Relaxed surfaces of AgCuZnSiS4 (I-4)

Miller indices refer to the conventional cell with roughly a = 5.5 Å, c = 10.2 Å. A slab's termination, or an adsorbate's site, needn't be the most stable one. Unless it was free, the lattice is the bulk crystal's, which may come from another functional.

A (110) slab with CO added as an adsorbate (6 Ag, 1 C, 6 Cu, 1 O, 24 S, 6 Si and 6 Zn atoms), relaxed in r2SCAN with the first 28 atoms held:
50
Lattice="7.8272 0 0 0 10.059 0 0 0 26.1408" pbc="T T F"
S 3.906 9.047 5.915
S 0.103 4.032 5.958
Cu 2.676 7.517 6.719
Zn 1.264 2.49 6.868
S 5.485 1.39 7.748
S 6.3 6.536 7.656
Si 7.79 5.085 7.804
Si 3.944 9.966 7.76
S 1.856 6.116 8.078
Ag 7.497 0.103 8.19
S 2.068 0.997 8.186
Ag 4.284 5.371 8.254
S 7.763 3.735 9.518
S 4.019 8.77 9.58
Zn 5.817 2.404 9.819
Cu 5.875 7.375 9.757
Cu 1.872 2.536 9.916
Zn 2.046 7.559 9.905
S 3.858 3.696 10.082
S 7.818 8.654 10.163
S 1.708 1.224 11.798
Ag 0.023 4.946 11.789
Si 3.914 4.963 11.811
S 5.631 6.244 11.791
S 2.206 6.253 11.843
Si -0.001 9.993 11.83
S 6.11 1.215 11.85
Ag 3.891 9.975 11.852
S 3.925 3.63 13.476
S 0.039 8.727 13.573
Zn 1.874 2.514 13.735
Cu 2.028 7.575 13.728
Zn 5.895 7.413 13.845
Cu 5.862 2.349 13.875
S 7.728 3.718 13.995
S 3.949 8.787 14.132
Ag 7.577 0.398 15.358
S 1.847 5.998 15.418
S 2.09 1.295 15.713
Ag 4.18 4.868 15.694
Si 3.922 0.115 15.823
Si 7.802 4.888 15.818
S 6.199 6.3 15.879
S 5.497 1.478 15.965
Zn 2.592 7.578 16.676
Cu 2.245 3.115 17.078
S 0.159 3.827 17.554
S 3.745 9.085 17.652
C 3.708 3.61 18.03
O 4.484 3.818 18.834

A (110) slab (6 Ag, 6 Cu, 24 S, 6 Si and 6 Zn atoms), relaxed in HSE06+D4 with the first 28 atoms held:
48
Lattice="7.8272 0 0 0 10.059 0 0 0 26.1408" pbc="T T F"
S 3.906 9.047 5.915
S 0.103 4.032 5.958
Cu 2.676 7.517 6.719
Zn 1.264 2.49 6.868
S 5.485 1.39 7.748
S 6.3 6.536 7.656
Si 7.79 5.085 7.804
Si 3.944 9.966 7.76
S 1.856 6.116 8.078
Ag 7.497 0.103 8.19
S 2.068 0.997 8.186
Ag 4.284 5.371 8.254
S 7.763 3.735 9.518
S 4.019 8.77 9.58
Zn 5.817 2.404 9.819
Cu 5.875 7.375 9.757
Cu 1.872 2.536 9.916
Zn 2.046 7.559 9.905
S 3.858 3.696 10.082
S 7.818 8.654 10.163
S 1.708 1.224 11.798
Ag 0.023 4.946 11.789
Si 3.914 4.963 11.811
S 5.631 6.244 11.791
S 2.206 6.253 11.843
Si -0.001 9.993 11.83
S 6.11 1.215 11.85
Ag 3.891 9.975 11.852
S 3.915 3.631 13.46
S 0.046 8.737 13.545
Zn 1.865 2.542 13.713
Cu 2.042 7.593 13.702
Zn 5.921 7.446 13.795
Cu 5.867 2.358 13.871
S 7.728 3.757 14.038
S 3.989 8.783 14.104
Ag 7.452 0.312 15.387
Ag 4.255 5.103 15.438
S 1.852 6.024 15.417
S 2.061 1.081 15.519
Si 3.95 0.071 15.799
Si 7.802 4.96 15.832
S 6.257 6.426 15.857
S 5.442 1.506 15.973
Zn 2.609 7.545 16.742
Cu 1.284 2.501 16.909
S 3.802 9.082 17.638
S 0.014 4.043 17.67
